Relaxed structures from a DFT study of an adlayer of PF3 on Ni-terminated δ-Ni2Si(100) (axes b < a < c)

They can include metastable forms and reference structures, such as a clean host or a free molecule. Learned potentials proposed many of the starting structures, and made any amorphous part.

A slab (F24Ni48P8Si24), relaxed in rev-vdW-DF2 with the first 32 atoms held:
104
Lattice="10.2355 0 0 -0.551 10.2207 0 0 0 22.5" pbc="T T F"
Ni 0.311 1.679 6
Ni 7.85 4.234 6
Ni 5.154 6.789 6
Ni 2.457 9.344 6
Ni 4.737 0.949 6.646
Ni 2.041 3.504 6.646
Ni 9.58 6.059 6.646
Ni 6.883 8.614 6.646
Si 9.008 0.055 6.872
Si 6.311 2.61 6.872
Si 3.615 5.165 6.872
Si 0.918 7.72 6.872
Si 2.542 1.332 7.232
Si -0.155 3.887 7.232
Si 7.384 6.443 7.232
Si 4.687 8.998 7.232
Ni 8.507 2.226 7.459
Ni 5.81 4.782 7.459
Ni 3.114 7.337 7.459
Ni 0.417 9.892 7.459
Ni 6.777 0.401 8.104
Ni 4.081 2.956 8.104
Ni 1.384 5.511 8.104
Ni 8.923 8.067 8.104
Ni 0.762 2.154 8.508
Ni 8.3 4.709 8.508
Ni 5.604 7.264 8.508
Ni 2.907 9.819 8.508
Ni 9.268 0.329 9.154
Ni 6.571 2.884 9.154
Ni 3.874 5.439 9.154
Ni 1.178 7.994 9.154
Si 5.008 1.236 9.327
Si 2.302 3.787 9.28
Si 9.841 6.343 9.293
Si 7.149 8.905 9.336
Si 6.058 5.029 9.745
Si 3.378 7.603 9.742
Si 8.746 2.469 9.75
Si 0.659 10.141 9.753
Ni 2.791 1.6 9.875
Ni 0.079 4.149 9.867
Ni 7.625 6.713 9.89
Ni 4.94 9.277 9.91
Ni 1.877 6.016 10.57
Ni 7.252 0.893 10.7
Ni 4.553 3.452 10.675
Ni 9.374 8.563 10.663
Ni 0.25 1.594 11.075
Ni 7.792 4.14 11.081
Ni 5.128 6.72 11.06
Ni 2.435 9.295 11.054
Ni 4.655 0.949 11.55
Ni 1.953 3.469 11.473
Ni 9.49 6.01 11.494
Ni 6.81 8.581 11.556
Si 2.446 1.319 12.135
Si 9.994 3.861 12.14
Si 3.515 5.084 12.11
Si 0.833 7.602 12.063
Si 6.208 2.497 12.168
Si 7.304 6.403 12.16
Si 4.632 9.026 12.19
Si 8.344 10.15 12.197
Ni 3.108 7.317 12.545
Ni 0.387 9.814 12.545
Ni 8.486 2.172 12.601
Ni 5.773 4.719 12.576
Ni 1.284 5.44 12.848
Ni 8.829 7.93 13.04
Ni 6.659 0.348 13.13
Ni 3.88 2.93 13.06
P 9.347 2.024 14.501
F 0.685 2.124 14.467
P 6.45 4.489 14.534
F 5.44 7.186 14.508
P 3.868 7.255 14.502
P 1.18 9.601 14.47
F 2.684 10.05 14.503
F 8.003 4.731 14.681
P 3.23 3.128 15.086
P 8.877 7.452 15.107
F 1.366 8.131 15.062
F 9.287 0.605 15.19
F 6.427 3.045 15.166
P 6.457 0.27 15.293
F 1.976 4.091 15.26
F 3.539 6.003 15.389
F 9.868 6.277 15.507
F 3.772 8.261 15.71
F 9.172 2.881 15.805
F 0.775 10.214 15.85
F 5.05 0.587 15.918
F 6.003 5.196 15.854
F 7.62 6.951 15.887
F 2.705 1.938 15.957
F 6.217 9.117 15.99
F 9.289 8.475 16.234
F 4.102 3.711 16.262
F 7.239 1.126 16.37
F 0.901 4.309 18.043
P 1.228 5.849 18.296
F -0.261 6.33 18.6
F 1.718 5.713 19.804
